Relaxed crystal structures

Co2VSn (Fm-3m), relaxed in r2SCAN:
{"group": "Fm-3m", "cell": {"a": 5.975}, "sites": [["Co", "8c", 0.25, 0.25, 0.25], ["V", "4a", 0, 0, 0], ["Sn", "4b", 0.5, 0.5, 0.5]]}

Rh2VSn (Fm-3m), relaxed in r2SCAN:
{"group": "Fm-3m", "cell": {"a": 6.271}, "sites": [["Rh", "8c", 0.25, 0.25, 0.25], ["V", "4a", 0, 0, 0], ["Sn", "4b", 0.5, 0.5, 0.5]]}

Ru2VSi (Fm-3m), relaxed in r2SCAN:
{"group": "Fm-3m", "cell": {"a": 5.899}, "sites": [["Ru", "8c", 0.25, 0.25, 0.25], ["V", "4a", 0, 0, 0], ["Si", "4b", 0.5, 0.5, 0.5]]}

Ru2VSi (P4/mmm), relaxed in r2SCAN:
{"group": "P4/mmm", "cell": {"a": 2.933, "c": 5.983}, "sites": [["V", "1a", 0, 0, 0], ["Si", "1b", 0, 0, 0.5], ["Ru", "2h", 0.5, 0.5, 0.2644]]}

Co2VSi (F-43m), relaxed in r2SCAN:
{"group": "F-43m", "cell": {"a": 5.686}, "sites": [["Co", "4a", 0, 0, 0], ["Si", "4b", 0.5, 0.5, 0.5], ["V", "4c", 0.25, 0.25, 0.25], ["Co", "4d", 0.75, 0.75, 0.75]]}

Ru2VSb (Fm-3m), relaxed in r2SCAN:
{"group": "Fm-3m", "cell": {"a": 6.226}, "sites": [["Ru", "8c", 0.25, 0.25, 0.25], ["V", "4a", 0, 0, 0], ["Sb", "4b", 0.5, 0.5, 0.5]]}

MgVIr2 (Fm-3m), relaxed in PBEsol:
{"group": "Fm-3m", "cell": {"a": 6.059}, "sites": [["Ir", "8c", 0.25, 0.25, 0.25], ["V", "4a", 0, 0, 0], ["Mg", "4b", 0.5, 0.5, 0.5]]}

Co2VGa (Fm-3m), relaxed in PBEsol:
{"group": "Fm-3m", "cell": {"a": 5.684}, "sites": [["Co", "8c", 0.25, 0.25, 0.25], ["V", "4a", 0, 0, 0], ["Ga", "4b", 0.5, 0.5, 0.5]]}
